Relaxed structures from a DFT study of Si on Mo's site at the stacking fault on (110) in MoSi2 (I4/mmm)

They can include metastable forms and reference structures, such as a clean host or a free molecule. Learned potentials proposed many of the starting structures, and made any amorphous part.

A guest at one site (Mo43Si89), relaxed in r2SCAN:
132
Lattice="9.035 0 0 4.4965 7.8366 0 -2.2587 0 24.8242" pbc="T T T"
Si 1.114 0.646 1.174
Si 5.632 0.646 1.174
Mo 3.383 1.96 1.177
Mo 7.901 1.96 1.177
Si 5.652 3.274 1.174
Si 10.168 3.273 1.174
Si 3.363 4.564 1.173
Si 7.881 4.565 1.174
Mo 5.631 5.878 1.177
Mo 10.149 5.878 1.18
Si 7.9 7.192 1.173
Si 12.416 7.191 1.174
Mo 0 0.001 3.442
Mo 4.518 0.001 3.443
Si 2.27 1.315 3.433
Si 6.787 1.314 3.437
Si 4.496 2.604 3.433
Si 9.015 2.606 3.437
Mo 2.248 3.919 3.443
Mo 6.767 3.919 3.441
Si 4.517 5.233 3.436
Si 9.035 5.233 3.439
Si 6.746 6.523 3.436
Si 11.263 6.524 3.44
Si 1.107 0.642 5.688
Si 5.636 0.644 5.696
Mo 3.383 1.96 5.71
Mo 7.9 1.96 5.706
Si 5.66 3.278 5.687
Si 10.166 3.276 5.695
Si 3.363 4.566 5.693
Si 7.88 4.564 5.71
Mo 5.632 5.878 5.701
Mo 10.149 5.878 5.719
Si 7.901 7.191 5.693
Si 12.419 7.192 5.71
Si 2.237 1.304 7.933
Si 4.53 2.619 7.93
Mo 4.531 0.007 7.975
Si 6.797 1.306 7.963
Si 9.006 2.614 7.964
Mo 2.236 3.914 7.972
Mo 6.763 3.924 7.963
Si 4.512 5.235 7.955
Si 9.031 5.224 7.972
Si 6.752 6.523 7.956
Si 11.268 6.533 7.972
Mo 4.502 7.834 7.963
Si 3.391 1.957 9.991
Si 5.719 0.606 10.236
Si 1.166 0.656 10.249
Mo 7.9 1.959 10.231
Si 1.051 3.309 10.235
Si 5.605 3.263 10.245
Si 3.38 4.537 10.202
Si 7.888 4.579 10.226
Mo 5.632 5.877 10.209
Mo 10.149 5.877 10.222
Si 3.377 7.174 10.226
Si 7.883 7.214 10.206
Si 7.929 0.62 12.442
Si 3.383 0.69 12.371
Mo 5.656 1.971 12.449
Si 3.379 3.224 12.368
Si 7.87 3.296 12.442
Mo 3.369 5.859 12.441
Mo 7.891 5.892 12.442
Mo 1.106 1.945 12.452
Si 5.65 4.559 12.452
Si 10.17 4.565 12.459
Si 5.61 7.194 12.452
Si 10.126 7.188 12.46
Mo 2.252 0.003 14.678
Si 0 1.32 14.692
Si 4.528 1.307 14.679
Si 2.236 2.61 14.68
Si 6.763 2.597 14.692
Mo 4.512 3.914 14.678
Mo 9.018 3.926 14.683
Si 2.263 5.223 14.689
Si 6.776 5.233 14.69
Si 4.483 6.52 14.69
Si 8.998 6.53 14.69
Mo 11.277 7.828 14.683
Si 3.37 0.645 16.946
Mo 1.124 1.96 16.945
Mo 5.641 1.957 16.945
Si 3.395 3.272 16.946
Si 5.617 4.562 16.945
Mo 3.372 5.876 16.949
Mo 7.889 5.878 16.949
Si 5.643 7.192 16.946
Si -1.146 0.642 16.952
Si 7.91 3.275 16.952
Si 1.103 4.563 16.951
Si 10.158 7.191 16.951
Mo 2.258 0 19.211
Mo 6.776 0 19.212
Si 0.011 1.314 19.211
Si 4.527 1.313 19.21
Si 2.238 2.604 19.211
Si 6.754 2.604 19.21
Mo 4.507 3.917 19.212
Mo 9.024 3.918 19.211
Si 2.258 5.232 19.211
Si 6.775 5.232 19.211
Si 4.486 6.522 19.211
Si 9.003 6.523 19.212
Si -1.144 0.646 21.473
Si 3.373 0.646 21.473
Mo 1.124 1.959 21.474
Mo 5.641 1.959 21.475
Si 3.392 3.273 21.473
Si 7.91 3.273 21.473
Si 1.104 4.564 21.474
Si 5.621 4.564 21.473
Mo 3.372 5.878 21.475
Mo 7.89 5.877 21.475
Si 5.641 7.191 21.473
Si 10.158 7.191 21.474
Mo 2.259 0 23.738
Mo 6.776 0 23.739
Si 0.01 1.314 23.736
Si 4.527 1.314 23.736
Si 2.238 2.605 23.735
Si 6.756 2.605 23.736
Mo 4.507 3.919 23.739
Mo 9.024 3.919 23.738
Si 2.258 5.232 23.736
Si 6.775 5.232 23.736
Si 4.487 6.523 23.736
Si 9.004 6.523 23.736

A guest at one site (Mo43Si89), relaxed in r2SCAN:
132
Lattice="9.035 0 0 4.4965 7.8366 0 -2.2587 0 24.8242" pbc="T T T"
Si 12.404 7.184 1.146
Si 1.108 0.643 1.151
Si 5.621 0.641 1.164
Mo 3.377 1.956 1.172
Mo 7.889 1.956 1.179
Si 5.642 3.268 1.168
Si 10.159 3.268 1.162
Si 3.353 4.557 1.164
Si 7.87 4.558 1.166
Mo 5.622 5.871 1.179
Mo 10.133 5.869 1.169
Si 7.89 7.186 1.162
Si 2.27 1.315 3.395
Si 6.767 1.308 3.423
Si 4.487 2.6 3.44
Si 9.005 2.603 3.423
Mo 2.237 3.909 3.437
Si 4.503 5.22 3.423
Si 9.012 5.22 3.435
Si 6.739 6.518 3.425
Si 11.229 6.504 3.382
Mo 4.482 7.83 3.418
Mo 8.999 7.833 3.436
Mo 6.753 3.912 3.468
Si 1.146 0.67 5.548
Si 12.315 7.13 5.525
Si 5.606 0.648 5.695
Mo 3.36 1.948 5.709
Mo 7.908 1.926 5.726
Si 5.638 3.267 5.715
Si 10.149 3.277 5.704
Si 3.354 4.543 5.691
Si 7.867 4.557 5.715
Mo 5.606 5.902 5.725
Mo 10.119 5.862 5.673
Si 7.896 7.173 5.708
Si 4.357 7.755 7.521
Si 11.259 6.513 7.927
Mo 4.527 0.003 7.996
Si 2.247 1.303 7.999
Si 6.773 1.351 8.011
Si 4.484 2.605 7.981
Si 9.022 2.609 8.014
Mo 2.252 3.921 7.978
Mo 6.764 3.921 8.002
Si 4.532 5.202 8.011
Si 9.038 5.225 7.971
Si 6.748 6.524 8.014
Si 1.112 0.657 10.242
Si 5.688 0.658 10.246
Mo 3.385 1.958 10.239
Mo 7.931 1.988 10.25
Si 1.127 3.286 10.242
Si 5.615 3.279 10.235
Si 3.404 4.578 10.25
Si 7.952 4.577 10.235
Mo 10.202 5.906 10.217
Si 3.442 7.21 10.231
Si 7.887 7.196 10.245
Mo 5.635 5.872 10.253
Mo 5.652 1.965 12.447
Si 10.188 4.58 12.449
Mo 7.916 5.885 12.443
Si 10.149 7.2 12.448
Si 3.417 0.652 12.45
Si 7.932 0.654 12.456
Mo 1.137 1.976 12.45
Si 3.376 3.279 12.455
Si 7.889 3.282 12.452
Si 5.677 4.567 12.456
Mo 3.393 5.882 12.451
Si 5.63 7.201 12.457
Mo 2.273 0.005 14.682
Mo 6.787 0.007 14.684
Si 0.025 1.318 14.696
Si 4.541 1.317 14.697
Si 2.248 2.613 14.697
Si 6.765 2.613 14.697
Mo 4.52 3.925 14.681
Mo 9.036 3.925 14.682
Si 2.272 5.237 14.696
Si 6.792 5.236 14.697
Si 4.496 6.533 14.697
Si 9.016 6.531 14.696
Mo 1.132 1.963 16.949
Mo 5.649 1.963 16.949
Mo 3.38 5.881 16.948
Mo 7.898 5.882 16.949
Si -1.138 0.648 16.956
Si 3.379 0.648 16.956
Si 3.403 3.278 16.955
Si 7.92 3.278 16.954
Si 1.109 4.566 16.955
Si 5.627 4.566 16.955
Si 5.651 7.196 16.955
Si 10.168 7.196 16.955
Mo 2.262 0.002 19.212
Mo 6.78 0.002 19.211
Si 0.014 1.316 19.212
Si 4.532 1.316 19.213
Si 2.241 2.606 19.213
Si 6.758 2.606 19.213
Mo 4.511 3.92 19.211
Mo 9.028 3.92 19.211
Si 2.263 5.234 19.213
Si 6.78 5.234 19.212
Si 4.489 6.524 19.213
Si 9.007 6.524 19.213
Si -1.145 0.645 21.47
Si 3.372 0.645 21.471
Mo 1.123 1.959 21.474
Mo 5.641 1.958 21.474
Si 3.392 3.273 21.471
Si 7.909 3.272 21.471
Si 1.103 4.563 21.471
Si 5.62 4.563 21.471
Mo 3.371 5.877 21.474
Mo 7.888 5.877 21.473
Si 5.639 7.191 21.471
Si 10.157 7.191 21.47
Si 0.006 1.312 23.728
Si 4.521 1.312 23.728
Si 2.235 2.603 23.729
Si 6.75 2.602 23.729
Mo 4.501 3.915 23.738
Mo 9.019 3.915 23.736
Si 2.253 5.228 23.728
Si 6.767 5.228 23.727
Si 4.481 6.519 23.729
Si 8.997 6.519 23.727
Mo 6.75 7.834 23.735
Mo 11.267 7.834 23.735

A guest at one site (Mo43Si89), relaxed in r2SCAN:
132
Lattice="9.035 0 0 4.4965 7.8366 0 -2.2587 0 24.8242" pbc="T T T"
Si 1.078 0.625 1.118
Si 5.645 3.27 1.136
Si 5.621 0.638 1.159
Mo 3.365 1.95 1.154
Mo 7.881 1.954 1.173
Si 10.147 3.266 1.159
Si 3.35 4.559 1.159
Si 7.865 4.556 1.175
Mo 5.616 5.865 1.173
Mo 10.131 5.869 1.204
Si 7.881 7.178 1.16
Si 12.391 7.177 1.168
Si 2.165 1.254 3.264
Si 4.518 2.618 3.301
Si 6.773 1.295 3.442
Si 8.989 2.606 3.428
Si 4.494 5.232 3.444
Si 6.733 6.502 3.429
Mo 4.465 7.819 3.405
Mo 4.492 0.016 3.466
Mo 2.248 3.89 3.464
Mo 6.734 3.9 3.451
Si 9.016 5.223 3.45
Si 11.248 6.515 3.45
Si 3.212 1.866 5.264
Si 1.093 0.633 5.657
Mo 7.913 1.962 5.722
Si 10.147 3.324 5.745
Si 7.87 4.558 5.714
Mo 5.641 5.886 5.722
Mo 10.153 5.88 5.724
Si 7.935 7.152 5.75
Si 12.416 7.19 5.702
Si 5.642 0.641 5.754
Si 5.638 3.261 5.757
Si 3.362 4.576 5.752
Mo 0.051 0.025 7.967
Mo 4.548 0.003 8.012
Si 2.342 1.349 7.991
Si 6.819 1.318 7.999
Si 4.502 2.61 7.969
Si 9.042 2.621 7.992
Mo 2.269 3.94 8.009
Mo 6.789 3.93 7.997
Si 4.541 5.246 7.999
Si 9.044 5.235 7.984
Si 6.771 6.541 7.995
Si 11.302 6.543 7.983
Si 1.169 0.663 10.221
Si 5.692 0.656 10.24
Mo 7.925 1.968 10.231
Si 1.121 3.28 10.244
Si 5.637 3.277 10.217
Si 3.421 4.577 10.243
Si 7.924 4.573 10.231
Mo 5.651 5.893 10.237
Mo 10.172 5.889 10.211
Si 3.389 7.202 10.233
Si 7.884 7.201 10.243
Mo 3.403 1.972 10.251
Si 7.934 0.655 12.447
Mo 1.137 1.969 12.439
Mo 5.659 1.965 12.438
Si 7.894 3.279 12.446
Si 5.665 4.569 12.444
Si 10.18 4.578 12.446
Mo 3.384 5.887 12.441
Mo 7.907 5.883 12.437
Si 5.624 7.202 12.445
Si 10.145 7.193 12.444
Si 3.418 0.656 12.45
Si 3.375 3.28 12.45
Mo 2.268 0.006 14.677
Mo 6.785 0.005 14.679
Si 0.02 1.317 14.692
Si 4.54 1.316 14.691
Si 2.244 2.612 14.692
Si 6.763 2.611 14.692
Mo 4.516 3.923 14.678
Mo 9.033 3.923 14.679
Si 2.269 5.235 14.692
Si 6.786 5.235 14.69
Si 4.494 6.53 14.692
Si 9.01 6.529 14.692
Si -1.144 0.646 16.95
Mo 1.127 1.961 16.944
Mo 5.645 1.961 16.945
Si 3.398 3.276 16.949
Si 7.916 3.277 16.949
Mo 3.376 5.879 16.944
Mo 7.893 5.879 16.944
Si 5.647 7.195 16.949
Si 10.164 7.194 16.949
Si 3.374 0.646 16.951
Si 1.104 4.564 16.951
Si 5.623 4.565 16.95
Mo 2.256 -0.001 19.208
Si 0.009 1.313 19.206
Si 4.526 1.313 19.207
Si 2.236 2.603 19.207
Si 6.753 2.603 19.208
Mo 4.505 3.918 19.208
Mo 9.022 3.917 19.208
Si 2.257 5.232 19.207
Si 6.775 5.232 19.207
Si 4.484 6.522 19.208
Si 9 6.521 19.208
Mo 11.27 7.835 19.208
Si -1.153 0.641 21.463
Si 3.365 0.641 21.465
Mo 1.117 1.956 21.471
Mo 5.634 1.955 21.472
Si 3.386 3.27 21.464
Si 7.902 3.27 21.465
Si 1.096 4.56 21.465
Si 5.615 4.561 21.466
Mo 3.364 5.874 21.472
Mo 7.882 5.873 21.474
Si 5.633 7.187 21.465
Si 10.148 7.186 21.463
Si -0.006 1.306 23.708
Si 4.514 1.307 23.723
Si 2.229 2.6 23.712
Si 6.742 2.599 23.726
Mo 4.497 3.914 23.733
Mo 9.01 3.913 23.74
Si 2.245 5.226 23.723
Si 6.763 5.226 23.73
Si 4.474 6.515 23.726
Si 8.99 6.516 23.726
Mo 6.743 7.829 23.74
Mo 11.254 7.827 23.73

A guest at one site (Mo43Si89), relaxed in r2SCAN:
132
Lattice="9.035 0 0 4.4965 7.8366 0 -2.2587 0 24.8242" pbc="T T T"
Si 5.601 0.648 1.176
Si 1.116 0.669 1.175
Mo 7.878 1.977 1.176
Si 3.162 2.34 1.164
Si 5.631 3.283 1.175
Si 10.018 3.374 1.175
Si 7.836 4.613 1.174
Si 3.351 4.744 1.175
Mo 5.627 5.906 1.176
Mo 10.145 5.885 1.178
Si 7.913 7.219 1.176
Si 12.397 7.254 1.174
Mo 0.027 0.009 3.44
Si 6.792 1.297 3.448
Mo 2.258 3.902 3.414
Mo 6.744 3.899 3.439
Si 9.018 5.221 3.438
Si 6.757 6.509 3.448
Si 11.281 6.532 3.438
Si 2.295 1.289 3.495
Si 4.506 2.569 3.496
Si 9.008 2.609 3.454
Si 4.517 5.24 3.454
Mo 9.025 7.818 3.454
Si 1.116 0.638 5.716
Si 5.638 0.64 5.717
Mo 3.387 1.952 5.72
Mo 7.906 1.954 5.708
Si 5.658 3.268 5.716
Si 10.177 3.265 5.709
Si 3.366 4.553 5.709
Si 7.879 4.553 5.706
Mo 5.633 5.87 5.708
Mo 10.155 5.867 5.68
Si 7.902 7.183 5.717
Si 12.428 7.187 5.706
Si 2.274 1.304 7.98
Si 6.794 1.304 7.973
Si 4.501 2.6 7.979
Si 9.017 2.6 7.971
Mo 2.251 3.913 7.972
Mo 6.771 3.911 7.973
Si 4.523 5.223 7.971
Si 9.041 5.223 7.968
Si 6.747 6.517 7.973
Si 11.266 6.517 7.968
Mo 4.501 7.83 7.974
Mo 9.02 7.827 7.972
Si 1.146 0.64 10.221
Si 5.665 0.64 10.221
Mo 3.388 1.952 10.217
Mo 7.905 1.952 10.217
Si 1.109 3.264 10.22
Si 5.629 3.264 10.221
Si 3.395 4.559 10.22
Si 7.913 4.559 10.219
Mo 5.635 5.87 10.217
Mo 10.153 5.871 10.215
Si 3.358 7.182 10.219
Si 7.875 7.182 10.221
Si 3.406 0.641 12.435
Si 7.923 0.64 12.434
Mo 1.128 1.952 12.429
Mo 5.645 1.952 12.43
Si 3.368 3.263 12.435
Si 7.885 3.264 12.434
Si 5.654 4.559 12.435
Si 10.171 4.559 12.433
Mo 3.376 5.871 12.43
Mo 7.894 5.87 12.429
Si 5.616 7.182 12.435
Si 10.133 7.181 12.434
Si 0.015 1.305 14.681
Si 4.533 1.305 14.682
Si 2.239 2.6 14.681
Si 6.757 2.6 14.682
Mo 4.51 3.911 14.672
Mo 9.028 3.911 14.672
Si 2.264 5.223 14.682
Si 6.782 5.223 14.683
Si 4.488 6.518 14.682
Si 9.005 6.518 14.682
Mo 6.759 7.83 14.672
Mo 11.276 7.829 14.672
Si -1.144 0.637 16.941
Si 3.374 0.637 16.941
Mo 1.128 1.952 16.94
Mo 5.645 1.952 16.941
Si 3.399 3.268 16.941
Si 7.916 3.268 16.942
Si 1.104 4.556 16.942
Si 5.623 4.556 16.943
Mo 3.376 5.871 16.941
Mo 7.893 5.871 16.942
Si 5.647 7.186 16.941
Si 10.164 7.186 16.943
Si 0.014 1.308 19.193
Si 4.533 1.308 19.201
Si 2.242 2.598 19.193
Si 6.759 2.599 19.203
Mo 4.511 3.913 19.208
Mo 9.027 3.914 19.21
Si 2.262 5.227 19.203
Si 6.781 5.226 19.205
Si 4.489 6.515 19.2
Si 9.007 6.516 19.205
Mo 6.76 7.828 19.21
Mo 11.276 7.83 19.208
Si -1.141 0.64 21.455
Si 3.381 0.642 21.456
Mo 1.128 1.953 21.458
Mo 5.646 1.955 21.471
Si 3.395 3.268 21.456
Si 7.914 3.266 21.464
Si 1.108 4.556 21.463
Si 5.622 4.556 21.467
Mo 3.373 5.871 21.471
Mo 7.895 5.869 21.501
Si 5.64 7.183 21.456
Si 10.165 7.187 21.467
Mo 6.803 0.011 23.738
Si 0.032 1.289 23.672
Si 4.532 1.298 23.726
Si 2.249 2.573 23.671
Si 6.749 2.611 23.719
Mo 4.484 3.9 23.739
Si 2.256 5.242 23.719
Si 6.758 5.223 23.736
Si 4.498 6.511 23.726
Si 9.021 6.534 23.736
Mo 6.765 7.82 23.727
Mo 9.034 3.903 23.765

A guest at one site (Mo43Si89), relaxed in r2SCAN:
132
Lattice="9.035 0 0 4.4965 7.8366 0 -2.2587 0 24.8242" pbc="T T T"
Si 1.111 0.655 1.188
Mo 7.881 1.947 1.177
Mo 3.386 1.954 1.17
Si 5.644 3.281 1.189
Si 10.155 3.265 1.175
Si 3.377 4.572 1.175
Si 7.887 4.556 1.188
Mo 5.652 5.889 1.177
Mo 10.146 5.882 1.169
Si 12.421 7.181 1.189
Si 5.635 0.647 1.252
Si 7.898 7.19 1.252
Mo 0 0 3.444
Si 9.012 2.603 3.444
Mo 2.248 3.918 3.413
Mo 6.766 3.918 3.444
Si 4.52 5.234 3.444
Mo 4.518 0 3.457
Si 2.266 1.312 3.454
Si 6.789 1.315 3.458
Si 4.5 2.606 3.455
Si 9.032 5.231 3.454
Si 6.743 6.521 3.458
Si 11.265 6.524 3.455
Si 1.112 0.644 5.711
Si 5.631 0.645 5.72
Mo 3.382 1.962 5.705
Mo 7.901 1.96 5.707
Si 5.654 3.275 5.71
Si 10.172 3.275 5.707
Si 3.36 4.562 5.707
Si 7.878 4.562 5.711
Mo 5.631 5.877 5.707
Mo 10.15 5.875 5.705
Si 7.901 7.192 5.719
Si 12.42 7.193 5.71
Mo 0.001 0 7.976
Mo 4.518 0 7.976
Si 2.271 1.312 7.97
Si 6.79 1.312 7.971
Si 4.495 2.607 7.97
Si 9.013 2.607 7.969
Mo 2.248 3.919 7.974
Mo 6.766 3.919 7.976
Si 4.519 5.23 7.969
Si 9.037 5.23 7.971
Si 6.743 6.525 7.971
Si 11.261 6.525 7.97
Si 1.143 0.648 10.216
Si 5.661 0.648 10.218
Mo 3.383 1.959 10.218
Mo 7.901 1.959 10.218
Si 1.105 3.271 10.217
Si 5.623 3.271 10.217
Si 3.391 4.566 10.216
Si 7.909 4.566 10.217
Mo 5.631 5.877 10.217
Mo 10.149 5.878 10.218
Si 3.354 7.189 10.217
Si 7.871 7.189 10.218
Si 3.402 0.648 12.429
Si 7.919 0.647 12.43
Mo 1.124 1.959 12.429
Mo 5.642 1.959 12.43
Si 3.364 3.271 12.43
Si 7.881 3.271 12.431
Si 5.65 4.566 12.43
Si 10.167 4.566 12.431
Mo 3.372 5.877 12.429
Mo 7.89 5.877 12.429
Si 5.612 7.189 12.429
Si 10.13 7.189 12.431
Mo 2.259 0 14.671
Mo 6.776 0 14.671
Si 0.011 1.312 14.677
Si 4.53 1.312 14.676
Si 2.236 2.607 14.676
Si 6.754 2.607 14.678
Mo 4.506 3.918 14.671
Mo 9.024 3.918 14.673
Si 2.259 5.229 14.678
Si 6.777 5.229 14.677
Si 4.483 6.524 14.676
Si 9.002 6.524 14.677
Si -1.148 0.644 16.937
Si 3.372 0.645 16.928
Mo 1.122 1.961 16.942
Mo 5.642 1.959 16.94
Si 3.395 3.275 16.937
Si 7.912 3.274 16.94
Si 1.101 4.562 16.94
Si 5.618 4.562 16.937
Mo 3.371 5.877 16.94
Mo 7.891 5.875 16.942
Si 5.642 7.192 16.927
Si 10.161 7.192 16.937
Mo 2.259 0 19.19
Mo 6.776 0 19.203
Si 0.007 1.312 19.193
Si 4.53 1.315 19.189
Si 2.241 2.606 19.193
Si 6.753 2.603 19.203
Mo 4.507 3.918 19.203
Mo 9.024 3.918 19.234
Si 2.261 5.234 19.203
Si 6.773 5.231 19.193
Si 4.484 6.521 19.189
Si 9.006 6.525 19.193
Si 3.375 0.647 21.395
Si 5.638 7.19 21.395
Si -1.148 0.656 21.458
Mo 5.621 1.947 21.47
Mo 1.127 1.955 21.478
Si 3.385 3.281 21.459
Si 7.896 3.265 21.472
Si 1.118 4.572 21.472
Si 5.628 4.556 21.458
Mo 3.392 5.889 21.47
Mo 7.887 5.882 21.478
Si 10.161 7.181 21.459
Si 2.259 0 23.736
Mo 6.776 0 23.736
Si 4.526 1.313 23.736
Si -0.026 1.351 23.736
Si 6.751 2.602 23.736
Si 2.224 2.654 23.736
Mo 4.507 3.918 23.736
Mo 9.024 3.918 23.736
Si 2.263 5.235 23.736
Si 6.79 5.182 23.736
Si 4.488 6.523 23.736
Si 9.04 6.485 23.736
